Relaxed point defects in MgB7 (Imma)

Each is one defect in a periodic cell, named by the atoms that it adds and removes. Nearby atoms may have rearranged, and its site needn't be the most stable one. Unless it was free, the lattice is the bulk crystal's, which may come from another functional.

One B vacancy (B111Mg16, charge +3), loosely relaxed in r2SCAN:
127
Lattice="-5.9572 0 -8.1004 -5.9572 0 8.1004 0 10.4365 0" pbc="T T T"
B -5.957 6.94 -7.891
B -5.956 8.686 -7.896
B -5.956 0.785 -6.791
B -6.899 5.864 -6.782
B -5.016 5.864 -6.782
B -6.889 9.753 -6.773
B -5.024 9.753 -6.773
B -5.957 4.338 -6.739
Mg -7.424 2.594 -6.02
Mg -4.49 2.594 -6.019
Mg -5.957 7.773 -5.165
B -5.957 4.049 -5.023
B -7.619 0.72 -4.4
B -4.294 0.72 -4.4
B -7.507 4.406 -4.396
B -4.407 4.406 -4.397
B -8.944 1.754 -3.853
B -2.97 1.754 -3.853
B -8.939 3.485 -3.852
B -2.976 3.484 -3.853
B -7.462 6.037 -3.682
B -4.451 6.036 -3.682
B -7.454 9.6 -3.698
B -4.459 9.599 -3.698
B -5.956 6.7 -3.111
B -5.957 8.946 -3.121
Mg -5.969 2.735 -2.796
B -9.857 0.675 -2.724
B -7.985 0.673 -2.718
B -3.928 0.673 -2.718
B -2.056 0.675 -2.723
B -9.861 4.551 -2.728
B -8.011 4.556 -2.715
B -3.903 4.556 -2.716
B -2.052 4.55 -2.728
B -8.938 6.08 -2.618
B -2.975 6.08 -2.618
B -8.935 9.572 -2.629
B -2.978 9.571 -2.628
Mg -7.44 7.823 -2
Mg -4.473 7.823 -2
B -5.956 6.081 -1.42
B -5.957 9.574 -1.431
B -6.877 0.664 -1.321
B -5.036 0.664 -1.321
B -6.888 4.558 -1.309
B -5.025 4.558 -1.309
Mg -8.959 2.668 -1.094
Mg -2.979 2.668 -1.094
B -8.938 6.684 -0.938
B -2.975 6.685 -0.939
B -8.937 8.97 -0.94
B -2.976 8.97 -0.939
B -10.443 6.024 -0.369
B -7.428 6.03 -0.358
B -4.485 6.03 -0.357
B -1.471 6.024 -0.369
B -10.442 9.616 -0.362
B -7.429 9.625 -0.364
B -4.484 9.625 -0.364
B -1.471 9.616 -0.362
B -5.957 1.739 -0.205
B -5.956 3.483 -0.196
B -5.956 6.954 0.204
B -5.957 8.701 0.2
B -10.425 0.823 0.371
B -7.432 0.82 0.356
B -4.482 0.82 0.356
B -1.488 0.823 0.371
B -10.435 4.391 0.354
B -7.431 4.398 0.37
B -4.482 4.398 0.37
B -1.479 4.39 0.354
B -8.937 1.507 0.933
B -2.976 1.507 0.932
B -8.947 3.714 0.947
B -2.966 3.713 0.948
Mg -8.836 7.797 1.078
Mg -3.08 7.798 1.079
B -6.885 5.88 1.324
B -5.028 5.88 1.325
B -6.883 9.775 1.315
B -5.03 9.775 1.315
B -5.957 0.864 1.423
B -5.957 4.356 1.428
Mg -7.426 2.616 2.008
Mg -4.486 2.616 2.01
B -8.927 0.872 2.594
B -2.987 0.872 2.594
B -8.928 4.349 2.614
B -2.985 4.35 2.615
B -9.856 5.875 2.721
B -8.001 5.878 2.729
B -3.912 5.879 2.73
B -2.057 5.876 2.722
B -9.863 9.751 2.709
B -8.004 9.765 2.716
B -3.909 9.766 2.716
B -2.05 9.751 2.709
Mg -5.959 7.804 2.957
B -5.957 1.483 3.107
B -5.956 3.746 3.115
B -7.458 0.821 3.686
B -4.456 0.822 3.686
B -7.462 4.401 3.686
B -4.452 4.402 3.686
B -8.937 6.949 3.842
B -2.977 6.949 3.843
B -8.932 8.689 3.841
B -2.981 8.69 3.841
B -7.466 6.029 4.414
B -4.447 6.03 4.415
B -7.483 9.634 4.402
B -4.43 9.635 4.402
B -5.957 6.679 4.991
B -5.957 8.998 4.991
Mg -5.966 2.646 5.137
Mg -7.439 7.822 6.08
Mg -4.474 7.822 6.08
B -5.957 6.072 6.68
B -5.956 9.582 6.692
B -6.89 0.675 6.78
B -5.023 0.675 6.78
B -6.891 4.546 6.774
B -5.023 4.546 6.774
B -5.957 1.752 7.893
B -5.957 3.478 7.885

One interstitial B atom (B113Mg16, charge -1), loosely relaxed in r2SCAN:
129
Lattice="-5.9572 0 -8.1004 -5.9572 0 8.1004 0 10.4365 0" pbc="T T T"
B -5.937 6.959 -7.923
B -5.961 8.713 -7.909
B -6.865 5.912 -6.76
B -5.014 5.876 -6.787
B -6.907 9.817 -6.772
B -5.047 9.784 -6.79
B -5.956 0.883 -6.684
B -5.955 4.366 -6.653
Mg -7.437 2.609 -6.076
Mg -4.473 2.614 -6.082
B -7.6 7.209 -5.732
Mg -5.654 7.955 -5.087
B -5.953 1.49 -4.984
B -5.956 3.723 -4.961
B -7.475 0.839 -4.399
B -4.451 0.828 -4.414
B -4.452 4.396 -4.397
B -7.465 4.353 -4.344
B -2.979 1.739 -3.852
B -8.95 1.732 -3.806
B -8.946 3.447 -3.784
B -2.981 3.481 -3.841
B -7.432 6.005 -3.69
B -4.444 6.025 -3.675
B -7.464 9.632 -3.691
B -4.444 9.637 -3.678
B -5.947 6.669 -3.089
B -5.956 8.987 -3.082
Mg -6.042 2.592 -2.941
B -9.862 0.665 -2.715
B -8.01 0.657 -2.715
B -3.909 0.677 -2.732
B -2.048 0.671 -2.737
B -9.862 4.523 -2.689
B -8.037 4.505 -2.662
B -3.904 4.548 -2.717
B -2.047 4.552 -2.722
B -8.912 6.062 -2.623
B -2.975 6.076 -2.618
B -8.938 9.566 -2.622
B -2.978 9.585 -2.64
Mg -10.425 7.823 -2.011
Mg -7.447 7.823 -2.049
Mg -4.466 7.818 -2.011
Mg -1.477 7.824 -1.982
B -5.947 6.074 -1.401
B -5.951 9.58 -1.416
B -6.887 0.663 -1.311
B -5.029 0.677 -1.316
B -6.888 4.548 -1.293
B -5.027 4.544 -1.304
Mg -8.982 2.602 -1.093
Mg -2.922 2.626 -1.095
B -2.975 9.023 -0.986
B -8.923 6.703 -0.934
B -2.972 6.663 -0.939
B -8.928 8.946 -0.927
B -10.433 6.025 -0.368
B -1.461 6.025 -0.354
B -10.444 9.629 -0.365
B -7.423 9.619 -0.355
B -4.486 9.647 -0.372
B -1.463 9.647 -0.363
B -7.418 6.035 -0.347
B -4.479 6.022 -0.344
B -5.96 1.737 -0.193
B -5.96 3.478 -0.183
B -5.943 6.949 0.227
B -5.945 8.701 0.215
B -10.441 0.82 0.362
B -7.425 0.812 0.37
B -4.482 0.829 0.367
B -1.464 0.842 0.354
B -10.442 4.406 0.368
B -7.425 4.403 0.383
B -4.49 4.389 0.381
B -1.477 4.408 0.376
B -8.932 1.473 0.939
B -2.979 1.502 0.938
B -8.933 3.744 0.947
B -2.988 3.718 0.952
Mg -3.101 8.045 0.98
Mg -8.874 7.805 1.091
B -6.883 5.878 1.339
B -5.024 5.858 1.344
B -6.879 9.768 1.328
B -5.017 9.784 1.329
B -5.956 0.86 1.436
B -5.963 4.346 1.445
Mg -7.454 2.605 2.034
Mg -4.485 2.595 2.026
B -8.939 0.864 2.623
B -8.94 4.354 2.633
B -2.982 0.896 2.651
B -3.032 4.287 2.662
B -9.863 5.878 2.734
B -8.006 5.877 2.74
B -9.865 9.782 2.724
B -8.007 9.768 2.729
B -3.885 9.793 2.743
B -2.031 9.831 2.719
B -2.118 5.683 2.777
B -3.961 5.79 2.76
Mg -5.889 7.821 2.963
B -5.967 1.472 3.122
B -5.971 3.715 3.138
B -7.47 0.813 3.685
B -4.451 0.813 3.701
B -7.471 4.396 3.699
B -4.478 4.357 3.748
B -2.961 6.935 3.801
B -8.936 8.701 3.846
B -2.956 8.713 3.838
B -8.935 6.95 3.853
B -7.459 6.03 4.418
B -4.446 6.025 4.416
B -7.464 9.618 4.41
B -4.439 9.615 4.426
B -5.956 6.704 4.991
B -5.959 8.953 4.989
Mg -5.89 2.604 5.169
B -5.949 6.071 6.679
B -5.952 9.588 6.672
B -6.881 0.683 6.772
B -5.022 0.679 6.777
B -6.879 4.547 6.782
B -5.029 4.537 6.788
B -5.945 1.753 7.888
B -5.953 3.487 7.903

One interstitial B atom (B113Mg16, charge -3), loosely relaxed in r2SCAN:
129
Lattice="-5.9572 0 -8.1004 -5.9572 0 8.1004 0 10.4365 0" pbc="T T T"
B -5.951 6.944 -7.904
B -5.909 8.7 -7.93
B -6.907 5.847 -6.764
B -5.045 5.863 -6.788
B -6.793 9.774 -6.795
B -5.942 0.859 -6.678
B -5.96 4.327 -6.69
Mg -4.476 2.6 -6.087
Mg -5.64 7.713 -5.107
B -5.96 1.474 -4.98
B -5.958 3.721 -4.986
B -7.481 0.823 -4.388
B -4.452 0.825 -4.41
B -7.479 4.381 -4.402
B -4.453 4.378 -4.409
B -8.943 1.746 -3.806
B -2.984 1.731 -3.838
B -8.946 3.467 -3.809
B -2.978 3.472 -3.837
B -7.474 6.023 -3.692
B -4.447 6.008 -3.681
B -7.478 9.648 -3.669
B -4.451 9.626 -3.694
B -5.961 6.673 -3.09
B -5.964 8.97 -3.108
Mg -6.075 2.603 -2.946
B -9.871 0.706 -2.707
B -8.02 0.679 -2.697
B -3.917 0.658 -2.733
B -2.058 0.662 -2.726
B -9.876 4.532 -2.718
B -8.009 4.541 -2.713
B -3.913 4.541 -2.731
B -2.05 4.544 -2.727
B -8.946 6.068 -2.62
B -2.982 6.07 -2.629
B -8.955 9.576 -2.624
B -2.978 9.569 -2.634
Mg -7.467 7.826 -2.076
Mg -10.431 7.826 -2.012
Mg -4.47 7.837 -2.025
Mg -1.476 7.827 -1.97
B -5.961 6.076 -1.414
B -5.963 9.573 -1.417
B -6.887 0.671 -1.323
B -5.023 0.662 -1.313
B -6.89 4.548 -1.313
B -5.031 4.541 -1.316
Mg -8.952 2.579 -1.126
Mg -2.834 2.594 -1.099
B -2.981 6.668 -0.962
B -8.932 6.694 -0.931
B -8.921 8.95 -0.94
B -2.973 8.972 -0.943
B -10.45 6.016 -0.371
B -7.425 6.032 -0.358
B -4.494 6.006 -0.369
B -1.463 6.028 -0.351
B -10.424 9.649 -0.402
B -7.424 9.605 -0.354
B -4.489 9.629 -0.352
B -1.46 9.636 -0.363
B -5.963 1.735 -0.208
B -5.963 3.473 -0.199
B -5.952 6.946 0.218
B -5.947 8.696 0.227
B -10.428 0.824 0.351
B -7.42 0.808 0.37
B -4.485 0.828 0.362
B -1.462 0.809 0.358
B -10.449 4.389 0.362
B -7.424 4.401 0.373
B -4.489 4.378 0.368
B -1.463 4.387 0.362
B -8.928 1.487 0.931
B -2.983 1.477 0.939
B -8.934 3.73 0.931
B -2.981 3.721 0.943
Mg -3.3 7.71 1.023
Mg -8.934 7.857 1.093
B -6.887 5.875 1.327
B -5.028 5.861 1.335
B -10.927 9.792 1.279
B -6.894 9.772 1.325
B -5.954 0.863 1.436
B -5.955 4.342 1.431
B -5.041 9.769 1.357
Mg -7.451 2.604 2.028
Mg -4.47 2.604 2.034
Mg -1.49 2.591 2.027
B -1.54 8.431 2.094
B -8.945 0.865 2.628
B -8.941 4.347 2.623
B -2.981 4.323 2.648
B -3.01 0.883 2.654
B -2.032 5.843 2.723
B -9.869 5.865 2.717
B -8.007 5.875 2.731
B -3.9 5.863 2.745
B -9.855 9.768 2.704
B -8.003 9.776 2.734
B -3.982 9.818 2.781
B -2.159 9.832 2.768
Mg -5.807 7.836 2.979
B -5.973 1.495 3.127
B -5.968 3.723 3.128
B -7.478 0.812 3.688
B -4.475 0.83 3.716
B -7.471 4.401 3.688
B -4.453 4.385 3.7
B -8.942 6.947 3.834
B -2.99 6.94 3.849
B -8.943 8.697 3.833
B -3.006 8.697 3.849
B -7.47 6.035 4.413
B -4.449 6.01 4.436
B -7.474 9.607 4.411
B -4.468 9.644 4.46
B -5.967 6.695 4.995
B -5.976 8.949 4.996
Mg -5.863 2.585 5.185
B -5.956 6.068 6.682
B -5.942 9.587 6.673
B -6.882 0.679 6.762
B -5.024 0.698 6.774
B -6.888 4.543 6.775
B -5.029 4.532 6.779
B -5.957 1.739 7.878
B -5.953 3.467 7.88

Mg in place of one B atom (B111Mg17, charge +1, atomic moments summing to 1.2 μB), loosely relaxed in r2SCAN:
128
Lattice="-5.9572 0 -8.1004 -5.9572 0 8.1004 0 10.4365 0" pbc="T T T"
B -5.957 6.921 -7.942
B -5.957 8.645 -7.941
B -6.889 5.844 -6.811
B -5.026 5.844 -6.811
B -5.957 4.336 -6.699
Mg -5.957 7.352 -5.192
Mg -5.957 10.206 -5.061
B -5.957 3.647 -4.931
B -5.957 1.833 -4.592
B -7.47 4.386 -4.423
B -4.444 4.386 -4.423
B -7.539 0.957 -4.341
B -4.375 0.957 -4.341
B -8.991 1.765 -3.828
B -2.923 1.765 -3.828
B -8.952 3.493 -3.845
B -2.962 3.493 -3.845
B -7.471 6.022 -3.69
B -4.443 6.022 -3.69
B -7.531 9.649 -3.666
B -4.383 9.649 -3.666
B -5.957 8.956 -3.155
B -5.957 6.676 -3.094
B -9.895 0.667 -2.73
B -8.052 0.685 -2.695
B -3.862 0.685 -2.695
B -2.02 0.667 -2.73
B -9.866 4.563 -2.742
B -8.009 4.557 -2.733
B -3.905 4.557 -2.733
B -2.048 4.563 -2.742
Mg -5.957 2.824 -2.597
B -8.936 6.084 -2.63
B -2.978 6.084 -2.63
B -8.958 9.582 -2.625
B -2.956 9.582 -2.625
Mg -7.449 7.831 -2.024
Mg -4.465 7.831 -2.024
B -5.957 6.096 -1.408
B -5.957 9.593 -1.445
B -6.9 0.672 -1.322
B -5.014 0.672 -1.322
B -6.9 4.587 -1.301
B -5.014 4.587 -1.301
Mg -9.07 2.611 -1.102
Mg -2.845 2.611 -1.102
B -8.934 8.967 -0.954
B -2.98 8.967 -0.954
B -8.937 6.695 -0.946
B -2.977 6.695 -0.946
B -10.444 6.018 -0.386
B -7.432 6.045 -0.355
B -4.483 6.046 -0.355
B -1.471 6.018 -0.386
B -10.443 9.609 -0.374
B -7.427 9.624 -0.372
B -4.488 9.624 -0.372
B -1.471 9.609 -0.374
B -5.957 1.744 -0.205
B -5.957 3.501 -0.189
B -5.957 6.966 0.205
B -5.957 8.707 0.192
B -10.444 0.802 0.308
B -1.47 0.802 0.308
B -10.443 4.389 0.343
B -1.471 4.388 0.343
B -7.427 0.811 0.358
B -4.488 0.811 0.358
B -7.434 4.409 0.369
B -4.48 4.41 0.369
B -8.937 1.476 0.925
B -2.977 1.476 0.925
B -8.945 3.726 0.933
B -2.97 3.726 0.933
Mg -8.983 7.837 1.072
Mg -2.931 7.837 1.072
B -10.942 9.666 1.246
B -0.972 9.666 1.246
B -6.889 5.891 1.325
B -5.025 5.891 1.325
B -6.88 9.779 1.314
B -5.034 9.779 1.314
B -5.957 0.874 1.424
B -5.957 4.364 1.43
Mg -10.515 2.525 1.89
Mg -1.399 2.525 1.89
Mg -7.446 2.619 2.013
Mg -4.468 2.619 2.013
B -8.919 0.898 2.626
B -2.996 0.897 2.625
B -8.951 4.338 2.614
B -2.963 4.338 2.614
B -9.864 5.865 2.72
B -8.013 5.885 2.72
B -3.901 5.885 2.72
B -2.05 5.865 2.72
B -9.784 9.778 2.697
B -7.989 9.79 2.72
B -3.925 9.79 2.72
B -2.13 9.778 2.697
Mg -5.957 7.811 2.932
B -5.957 1.496 3.105
B -5.957 3.741 3.115
B -7.448 0.831 3.678
B -4.466 0.831 3.678
B -7.466 4.41 3.678
B -4.448 4.41 3.678
B -8.935 6.96 3.838
B -2.979 6.96 3.838
B -8.913 8.711 3.847
B -3.002 8.711 3.847
B -7.466 6.037 4.399
B -4.448 6.037 4.399
B -7.448 9.625 4.404
B -4.466 9.625 4.404
B -5.957 6.698 4.97
B -5.957 8.95 4.97
Mg -5.957 2.599 5.162
Mg -7.442 7.823 6.066
Mg -4.472 7.823 6.066
B -5.957 6.069 6.652
B -5.957 9.554 6.654
B -6.862 0.671 6.755
B -5.052 0.671 6.755
B -6.885 4.551 6.755
B -5.029 4.551 6.755
B -5.957 3.465 7.85
B -5.957 1.736 7.864

Mg in place of one B atom (B111Mg17, charge +3), loosely relaxed in r2SCAN:
128
Lattice="-5.9572 0 -8.1004 -5.9572 0 8.1004 0 10.4365 0" pbc="T T T"
B -5.957 8.639 -7.979
B -5.957 6.924 -7.946
B -6.895 5.859 -6.804
B -5.019 5.859 -6.804
B -5.957 4.37 -6.71
Mg -5.957 7.319 -5.165
Mg -5.957 10.16 -5.026
B -5.957 3.593 -4.86
B -5.957 1.838 -4.625
B -7.534 0.953 -4.364
B -4.38 0.953 -4.364
B -7.488 4.378 -4.43
B -4.426 4.378 -4.43
B -8.988 1.768 -3.838
B -2.926 1.768 -3.838
B -8.959 3.49 -3.848
B -2.955 3.49 -3.848
B -7.468 6.014 -3.688
B -4.446 6.014 -3.688
B -7.53 9.64 -3.661
B -4.384 9.64 -3.661
B -5.957 6.663 -3.083
B -5.957 8.944 -3.145
B -9.882 0.67 -2.738
B -8.034 0.694 -2.701
B -3.88 0.694 -2.701
B -2.032 0.67 -2.738
B -8.009 4.548 -2.734
B -3.905 4.548 -2.734
B -9.869 4.561 -2.742
B -2.045 4.561 -2.742
B -8.935 6.078 -2.63
B -2.979 6.078 -2.631
B -8.951 9.586 -2.624
B -2.963 9.586 -2.624
Mg -5.957 2.786 -2.535
Mg -7.45 7.824 -2.016
Mg -4.464 7.824 -2.016
B -5.957 6.091 -1.405
B -5.957 9.586 -1.442
B -6.895 0.672 -1.318
B -5.019 0.672 -1.318
B -6.9 4.582 -1.299
B -5.014 4.582 -1.299
Mg -9.013 2.677 -1.129
Mg -2.901 2.677 -1.129
B -8.939 6.684 -0.947
B -2.975 6.684 -0.947
B -8.935 8.983 -0.946
B -2.979 8.983 -0.946
B -10.444 6.022 -0.382
B -7.43 6.043 -0.353
B -4.484 6.043 -0.353
B -1.47 6.022 -0.382
B -10.452 9.607 -0.361
B -7.425 9.623 -0.368
B -4.489 9.623 -0.368
B -1.462 9.607 -0.362
B -5.957 1.745 -0.19
B -5.957 3.5 -0.182
B -5.957 6.965 0.206
B -5.957 8.705 0.195
B -10.432 0.829 0.269
B -1.482 0.829 0.269
B -7.432 0.803 0.36
B -4.482 0.803 0.36
B -10.434 4.394 0.353
B -7.43 4.41 0.373
B -4.484 4.41 0.373
B -1.48 4.394 0.353
B -8.957 1.495 0.916
B -2.957 1.495 0.916
B -8.94 3.726 0.933
B -2.974 3.726 0.933
Mg -8.886 7.81 1.075
Mg -3.028 7.81 1.075
B -6.889 5.891 1.326
B -5.025 5.891 1.326
B -10.978 9.64 1.252
B -0.937 9.64 1.252
B -6.88 9.777 1.319
B -5.035 9.777 1.319
B -5.957 0.876 1.432
B -5.957 4.366 1.433
Mg -10.486 2.565 1.905
Mg -1.428 2.565 1.905
Mg -7.44 2.621 2.016
Mg -4.474 2.621 2.016
B -8.921 0.895 2.618
B -2.993 0.895 2.618
B -8.942 4.341 2.615
B -2.972 4.341 2.615
B -9.861 5.865 2.722
B -8.011 5.885 2.724
B -3.903 5.885 2.724
B -2.053 5.865 2.722
B -9.79 9.776 2.695
B -7.994 9.787 2.718
B -3.921 9.787 2.718
B -2.124 9.776 2.695
Mg -5.957 7.789 2.944
B -5.957 1.494 3.109
B -5.957 3.744 3.109
B -7.448 0.832 3.676
B -4.466 0.832 3.676
B -7.461 4.41 3.678
B -4.453 4.41 3.678
B -8.936 6.957 3.842
B -2.978 6.956 3.842
B -8.916 8.706 3.849
B -2.998 8.706 3.849
B -7.466 6.033 4.402
B -4.448 6.033 4.402
B -7.451 9.627 4.403
B -4.463 9.627 4.403
B -5.957 6.686 4.981
B -5.957 8.954 4.967
Mg -5.957 2.652 5.142
Mg -7.446 7.819 6.06
Mg -4.468 7.819 6.06
B -5.957 9.556 6.642
B -6.847 0.675 6.727
B -5.067 0.675 6.728
B -5.957 6.067 6.661
B -6.886 4.551 6.76
B -5.028 4.551 6.76
B -5.957 1.757 7.813
B -5.957 3.466 7.85

Mg in place of one B atom (B111Mg17, charge +2, atomic moments summing to 0.6 μB), loosely relaxed in r2SCAN:
128
Lattice="-5.9572 0 -8.1004 -5.9572 0 8.1004 0 10.4365 0" pbc="T T T"
B -5.957 6.928 -7.936
B -5.957 8.65 -7.942
B -6.895 5.858 -6.803
B -5.019 5.858 -6.803
B -5.957 4.37 -6.704
Mg -5.957 7.349 -5.183
Mg -5.957 10.187 -5.063
B -5.957 3.594 -4.873
B -5.957 1.845 -4.623
B -7.538 0.959 -4.363
B -4.377 0.959 -4.363
B -7.488 4.377 -4.431
B -4.427 4.377 -4.431
B -8.994 1.769 -3.834
B -2.921 1.769 -3.834
B -8.958 3.49 -3.845
B -2.957 3.49 -3.845
B -7.467 6.014 -3.691
B -4.447 6.014 -3.691
B -7.53 9.646 -3.673
B -4.384 9.646 -3.673
B -5.957 8.956 -3.158
B -5.957 6.666 -3.091
B -9.891 0.675 -2.734
B -8.036 0.694 -2.703
B -3.878 0.694 -2.703
B -2.023 0.675 -2.734
B -8.007 4.548 -2.733
B -3.907 4.548 -2.733
B -9.867 4.558 -2.739
B -2.048 4.558 -2.739
B -8.933 6.078 -2.629
B -2.981 6.078 -2.629
B -8.952 9.585 -2.63
B -2.962 9.585 -2.631
Mg -5.957 2.785 -2.533
Mg -7.446 7.826 -2.025
Mg -4.468 7.826 -2.024
B -5.957 6.092 -1.406
B -5.957 9.59 -1.446
B -6.898 0.672 -1.32
B -5.016 0.672 -1.32
B -6.9 4.584 -1.299
B -5.014 4.584 -1.299
Mg -9.067 2.614 -1.109
Mg -2.847 2.614 -1.11
B -8.933 8.975 -0.96
B -2.982 8.975 -0.96
B -8.937 6.69 -0.947
B -2.978 6.69 -0.947
B -10.444 6.025 -0.381
B -7.43 6.045 -0.354
B -4.484 6.045 -0.354
B -1.47 6.025 -0.381
B -10.442 9.61 -0.382
B -7.426 9.623 -0.373
B -4.488 9.623 -0.373
B -1.472 9.61 -0.382
B -5.957 1.742 -0.198
B -5.957 3.501 -0.184
B -5.957 6.966 0.205
B -5.957 8.705 0.19
B -10.432 0.801 0.306
B -1.482 0.801 0.306
B -7.426 0.809 0.36
B -4.488 0.809 0.36
B -10.434 4.395 0.356
B -7.432 4.411 0.371
B -4.483 4.412 0.371
B -1.48 4.395 0.356
B -8.934 1.478 0.92
B -2.98 1.478 0.92
B -8.938 3.729 0.931
B -2.976 3.729 0.931
Mg -8.954 7.845 1.067
Mg -2.96 7.845 1.068
B -10.936 9.67 1.238
B -0.978 9.67 1.238
B -6.889 5.892 1.326
B -5.025 5.892 1.326
B -6.881 9.777 1.314
B -5.033 9.777 1.314
B -5.957 0.87 1.426
B -5.957 4.367 1.432
Mg -10.492 2.538 1.877
Mg -1.422 2.538 1.877
Mg -7.438 2.621 2.009
Mg -4.476 2.621 2.009
B -8.914 0.903 2.622
B -3.001 0.903 2.622
B -8.944 4.339 2.614
B -2.97 4.339 2.614
B -9.861 5.865 2.722
B -8.011 5.885 2.723
B -3.903 5.885 2.723
B -2.053 5.865 2.722
B -9.786 9.779 2.689
B -7.992 9.79 2.717
B -3.923 9.79 2.717
B -2.128 9.779 2.689
Mg -5.957 7.796 2.937
B -5.957 1.495 3.103
B -5.957 3.742 3.116
B -7.447 0.833 3.676
B -4.467 0.833 3.676
B -7.463 4.408 3.68
B -4.451 4.408 3.68
B -8.937 6.958 3.842
B -2.978 6.958 3.842
B -8.913 8.71 3.849
B -3.001 8.71 3.849
B -7.468 6.033 4.403
B -4.446 6.033 4.403
B -7.45 9.629 4.404
B -4.464 9.629 4.404
B -5.957 6.682 4.98
B -5.957 8.959 4.967
Mg -5.957 2.604 5.153
Mg -7.443 7.824 6.063
Mg -4.472 7.824 6.063
B -5.957 6.068 6.665
B -5.957 9.559 6.65
B -6.865 0.676 6.758
B -5.049 0.676 6.758
B -6.885 4.548 6.764
B -5.029 4.548 6.764
B -5.957 1.738 7.87
B -5.957 3.459 7.865

B in place of one Mg atom (B113Mg15, charge -3), loosely relaxed in r2SCAN:
128
Lattice="-5.9572 0 -8.1004 -5.9572 0 8.1004 0 10.4365 0" pbc="T T T"
B -5.946 6.924 -7.845
B -5.944 8.729 -7.844
B -5.888 1.153 -6.848
B -5.884 4.051 -6.844
B -6.865 5.774 -6.787
B -5.028 5.772 -6.781
B -6.863 9.877 -6.785
B -5.03 9.88 -6.78
B -5.524 2.599 -5.995
Mg -5.73 7.831 -5.157
B -5.936 1.712 -4.602
B -5.934 3.509 -4.61
B -7.458 0.849 -4.378
B -4.446 0.883 -4.359
B -4.448 4.339 -4.362
B -7.456 4.367 -4.38
B -8.953 1.732 -3.832
B -2.961 1.741 -3.825
B -8.954 3.484 -3.83
B -2.962 3.476 -3.823
B -7.456 6.019 -3.7
B -4.446 6.008 -3.681
B -7.458 9.631 -3.696
B -4.444 9.648 -3.677
B -5.959 6.68 -3.117
B -5.957 8.974 -3.113
B -9.869 0.627 -2.753
B -9.869 4.589 -2.753
B -3.883 0.646 -2.705
B -2.044 0.638 -2.746
B -8.024 0.653 -2.717
B -8.019 4.558 -2.72
B -3.889 4.569 -2.709
B -2.043 4.577 -2.743
B -8.933 6.092 -2.644
B -2.97 6.098 -2.632
B -8.934 9.559 -2.647
B -2.963 9.552 -2.638
Mg -5.783 2.606 -2.515
Mg -10.422 7.826 -2.016
Mg -7.442 7.826 -2.027
Mg -4.463 7.827 -2.034
Mg -1.49 7.826 -2.025
B -5.96 6.079 -1.416
B -5.958 9.572 -1.417
B -5.009 0.635 -1.299
B -6.903 0.651 -1.305
B -6.904 4.562 -1.307
B -5.01 4.579 -1.301
Mg -9.057 2.608 -1.066
Mg -2.636 2.609 -1.133
B -8.93 6.686 -0.94
B -2.98 6.696 -0.924
B -8.932 8.964 -0.934
B -2.977 8.953 -0.921
B -10.447 5.998 -0.378
B -7.433 6.026 -0.356
B -4.49 6.04 -0.352
B -1.452 6.012 -0.368
B -7.432 9.626 -0.354
B -4.488 9.613 -0.351
B -1.457 9.639 -0.363
B -10.442 9.652 -0.374
B -5.953 1.723 -0.199
B -5.953 3.49 -0.198
B -5.968 6.951 0.214
B -5.967 8.701 0.216
B -10.419 0.882 0.3
B -1.443 0.867 0.319
B -10.421 4.331 0.298
B -1.438 4.346 0.322
B -7.449 0.837 0.372
B -4.484 0.81 0.368
B -7.448 4.374 0.373
B -4.484 4.403 0.368
B -2.986 1.511 0.906
B -2.985 3.705 0.908
B -8.971 1.585 0.952
B -8.972 3.63 0.954
Mg -9.153 7.817 1.093
Mg -2.753 7.818 1.111
B -6.905 5.865 1.32
B -5.033 5.878 1.325
B -6.905 9.789 1.322
B -5.03 9.775 1.324
B -5.966 0.863 1.425
B -5.967 4.351 1.421
Mg -4.496 2.608 2.007
Mg -7.487 2.608 2.073
Mg -1.616 2.606 2.177
B -8.992 0.932 2.613
B -2.979 0.864 2.621
B -8.992 4.288 2.61
B -2.979 4.354 2.617
B -9.9 5.812 2.716
B -2.015 5.833 2.71
B -8.039 5.856 2.717
B -3.894 5.879 2.709
B -9.902 9.845 2.719
B -8.039 9.799 2.718
B -3.892 9.774 2.709
B -2.012 9.821 2.716
Mg -6.047 7.831 2.895
B -5.96 1.465 3.115
B -5.96 3.75 3.115
B -7.489 0.808 3.671
B -4.446 0.808 3.678
B -7.486 4.411 3.674
B -4.448 4.41 3.678
B -8.97 6.946 3.817
B -2.945 6.951 3.807
B -8.969 8.708 3.818
B -2.945 8.701 3.81
B -7.478 6.052 4.389
B -4.439 6.055 4.382
B -7.48 9.601 4.392
B -4.439 9.597 4.382
B -5.954 6.732 4.952
B -5.953 8.923 4.952
Mg -5.997 2.609 5.16
B -6.89 0.642 6.71
B -5.004 0.626 6.713
B -6.89 4.575 6.715
B -5.004 4.592 6.714
B -5.964 6.113 6.668
B -5.959 9.544 6.664
B -5.947 1.755 7.665
B -5.949 3.461 7.666
